Relaxed structures: I4/mmm Bi2O2Te(101) on Pnnm InS(010)

2 cells of Bi2O2Te(101) on 3 of InS(010), with [010] along [001]; the film is strained by +1.2% and −0.6% in the plane and +0.2% along its normal. The learned potential PET-MAD placed the film on the substrate, for up to three pairs of terminations. DFT then relaxed up to 6 Å on each side of the interface, with the rest of the substrate held and the rest of the film rigid, and the same atoms of each slab alone.

The interface (24 Bi, 30 In, 24 O, 30 S and 12 Te atoms), relaxed in r2SCAN+rVV10:
120
Lattice="3.9544 0 0 0 13.463 0 0 0 64" pbc="T T F"
S 1.962 1.839 7.19
S 1.962 6.327 7.19
S 1.962 10.815 7.19
In 3.935 0.786 8.174
In 3.935 5.273 8.174
In 3.935 9.761 8.174
In 0.001 3.924 10.601
In 0.001 8.412 10.601
In 0.001 12.9 10.601
S 1.977 2.329 10.937
S 1.977 6.816 10.937
S 1.977 11.304 10.937
S 0 0.085 13.033
S 0 4.572 13.033
S 0 9.06 13.033
In 1.977 1.684 13.394
In 1.977 6.171 13.394
In 1.977 10.659 13.394
In 1.977 2.804 15.944
In 1.977 7.292 15.944
In 1.977 11.779 15.944
S 0 4.403 16.305
S 0 8.891 16.305
S 0 13.378 16.305
S 1.977 2.159 18.383
S 1.977 6.647 18.383
S 1.977 11.135 18.383
In 0 0.56 18.744
In 0 5.048 18.744
In 0 9.535 18.744
In 0 3.928 21.294
In 0 8.415 21.294
In 0 12.903 21.294
S 1.977 2.328 21.654
S 1.977 6.816 21.654
S 1.977 11.304 21.654
S 0 0.085 23.733
S 0 4.572 23.733
S 0 9.06 23.733
In 1.977 1.684 24.094
In 1.977 6.171 24.094
In 1.977 10.659 24.094
In 1.977 2.804 26.644
In 1.977 7.292 26.644
In 1.977 11.779 26.644
S 0 4.403 27.004
S 0 8.891 27.004
S 0 13.378 27.004
S 1.943 2.185 29.058
S 2.096 6.394 29.085
S 1.901 11.214 29.153
In 3.913 0.531 29.468
In 0.15 4.64 29.459
In 3.885 9.621 29.469
In 2.967 7.65 31.289
In 0.822 4.154 32.103
In 3.374 0.299 32.2
S 1.005 6.712 32.656
S 2.815 2.897 33.004
S 1.411 12.873 33.342
Bi 1.571 1.365 35.731
Bi 3.603 8.112 35.729
O 3.544 0.273 36.016
O 1.605 6.932 35.984
Te 1.592 10.313 36.687
Te 3.573 3.679 36.818
O 1.576 0.627 37.812
O 3.583 7.37 37.779
Bi 1.606 6.178 37.999
Bi 3.555 12.963 38.069
Bi 1.577 2.457 39.323
Bi 3.581 9.151 39.329
O 3.566 1.196 39.653
O 1.6 7.943 39.676
Te 1.592 11.557 40.63
Te 3.575 4.818 40.663
O 1.593 1.788 41.542
O 3.57 8.519 41.542
Bi 3.572 0.627 41.928
Bi 1.595 7.358 41.928
Bi 1.594 3.551 43.058
Bi 3.572 10.283 43.058
O 3.57 2.38 43.445
O 1.593 9.111 43.445
Te 3.569 6.045 44.394
Te 1.592 12.776 44.394
O 1.593 2.992 45.348
O 3.57 9.724 45.348
Bi 3.572 1.831 45.734
Bi 1.595 8.562 45.734
Bi 1.594 4.756 46.864
Bi 3.572 11.487 46.864
O 3.57 3.584 47.251
O 1.593 10.316 47.251
Te 1.592 0.518 48.2
Te 3.569 7.249 48.2
O 1.593 4.197 49.154
O 3.57 10.928 49.154
Bi 3.572 3.036 49.54
Bi 1.595 9.767 49.54
Bi 1.594 5.96 50.67
Bi 3.572 12.692 50.67
O 3.57 4.788 51.057
O 1.593 11.52 51.057
Te 1.592 1.722 52.006
Te 3.569 8.454 52.006
O 1.597 5.358 52.938
O 3.574 12.09 52.938
Bi 3.576 4.122 53.263
Bi 1.599 10.854 53.263
Bi 3.571 0.349 54.551
Bi 1.594 7.081 54.551
O 3.572 5.918 54.793
O 1.595 12.649 54.793
Te 1.603 2.941 55.895
Te 3.581 9.673 55.895
O 1.594 6.318 56.585
O 3.572 13.05 56.585
Bi 3.563 5.159 56.845
Bi 1.586 11.891 56.845

The strained slab of I4/mmm Bi2O2Te(101) alone (24 Bi, 24 O and 12 Te atoms), relaxed in r2SCAN+rVV10:
60
Lattice="3.9544 0 0 0 13.463 0 0 0 34.56" pbc="T T F"
Bi 1.612 1.418 6.722
Bi 3.589 8.15 6.723
O 3.589 0.255 6.977
O 1.611 6.987 6.977
Te 3.588 3.615 7.682
Te 1.61 10.347 7.682
O 1.61 0.657 8.762
O 3.588 7.389 8.762
Bi 1.611 6.246 9.013
Bi 3.588 12.978 9.013
Bi 1.614 2.479 10.32
Bi 3.591 9.211 10.32
O 3.589 1.225 10.625
O 1.611 7.956 10.625
Te 3.588 4.829 11.594
Te 1.611 11.56 11.595
O 1.611 1.808 12.516
O 3.589 8.54 12.516
Bi 3.59 0.647 12.902
Bi 1.613 7.379 12.902
Bi 1.613 3.572 14.033
Bi 3.59 10.304 14.033
O 3.588 2.4 14.42
O 1.611 9.132 14.42
Te 3.587 6.066 15.369
Te 1.61 12.797 15.369
O 1.611 3.013 16.322
O 3.589 9.744 16.322
Bi 3.59 1.852 16.708
Bi 1.613 8.583 16.708
Bi 1.613 4.777 17.839
Bi 3.59 11.508 17.839
O 3.588 3.605 18.226
O 1.611 10.336 18.226
Te 1.61 0.539 19.175
Te 3.587 7.27 19.175
O 1.611 4.217 20.128
O 3.589 10.949 20.128
Bi 3.59 3.056 20.514
Bi 1.613 9.788 20.514
Bi 1.613 5.981 21.645
Bi 3.59 12.713 21.645
O 3.588 4.809 22.032
O 1.611 11.541 22.032
Te 1.61 1.743 22.981
Te 3.587 8.475 22.981
O 1.615 5.379 23.913
O 3.592 12.111 23.913
Bi 3.594 4.143 24.237
Bi 1.617 10.874 24.237
Bi 3.589 0.37 25.525
Bi 1.612 7.102 25.525
O 3.591 5.938 25.767
O 1.613 12.67 25.767
Te 1.622 2.962 26.87
Te 3.599 9.694 26.87
O 1.613 6.339 27.559
O 3.59 13.07 27.559
Bi 3.581 5.18 27.819
Bi 1.604 11.912 27.819
